Relaxed point defects in Pd2CuAl (Fm-3m)

Each is one defect in a periodic cell, named by the atoms that it adds and removes. Nearby atoms may have rearranged, and its site needn't be the most stable one. Unless it was free, the lattice is the bulk crystal's, which may come from another functional.

One Al vacancy (Al15Cu16Pd32), relaxed in r2SCAN:
63
Lattice="-6.0113 6.0113 -6.0113 6.0113 6.0113 -6.0113 6.0113 -6.0113 -6.0113" pbc="T T T"
Pd 4.508 4.508 -16.529
Pd 7.515 1.505 -13.526
Pd 4.508 4.508 -13.528
Pd 7.515 4.506 -13.526
Pd 1.505 7.515 -13.526
Pd 4.506 7.515 -13.526
Al 3.006 0.012 -12.011
Al 0.012 3.006 -12.011
Cu 3.006 3.006 -12.01
Al 5.999 3.006 -12.011
Al 3.006 5.999 -12.011
Pd 7.515 -1.503 -10.517
Pd 1.51 1.51 -10.513
Pd 4.501 1.51 -10.513
Pd 7.517 1.503 -10.519
Pd 10.517 1.503 -10.519
Pd 1.51 4.501 -10.513
Pd 4.501 4.501 -10.513
Pd -1.503 7.515 -10.517
Pd 1.503 7.517 -10.519
Pd 1.503 10.517 -10.519
Al 0.012 0.012 -9.017
Cu 3.006 0.012 -9.017
Al 5.999 0.012 -9.017
Cu 9.017 0 -9.017
Cu 0.012 3.006 -9.017
Cu 5.999 3.006 -9.017
Al 0.012 5.999 -9.017
Cu 3.006 5.999 -9.017
Al 5.999 5.999 -9.017
Cu 0 9.017 -9.017
Pd 4.508 -4.506 -7.515
Pd 4.508 -1.505 -7.515
Pd 7.515 -1.503 -7.517
Pd 1.51 1.51 -7.521
Pd 4.501 1.51 -7.521
Pd -4.506 4.508 -7.515
Pd -1.505 4.508 -7.515
Pd 1.51 4.501 -7.521
Pd 4.501 4.501 -7.521
Pd -1.503 7.515 -7.517
Cu 3.006 -3.006 -6.011
Cu 0 0 -6.011
Al 3.006 0.012 -6.023
Cu 6.011 0 -6.011
Cu -3.006 3.006 -6.011
Al 0.012 3.006 -6.023
Cu 3.006 3.006 -6.024
Al 5.999 3.006 -6.023
Cu 0 6.011 -6.011
Al 3.006 5.999 -6.023
Pd 1.505 -1.503 -4.508
Pd 4.506 -1.503 -4.508
Pd -1.503 1.505 -4.508
Pd 1.503 1.503 -4.506
Pd -1.503 4.506 -4.508
Al 3.006 -3.006 -3.006
Cu 3.006 0 -3.006
Al -3.006 3.006 -3.006
Cu 0 3.006 -3.006
Al 3.006 3.006 -3.006
Pd 1.503 1.503 -1.505
Cu 0 0 0
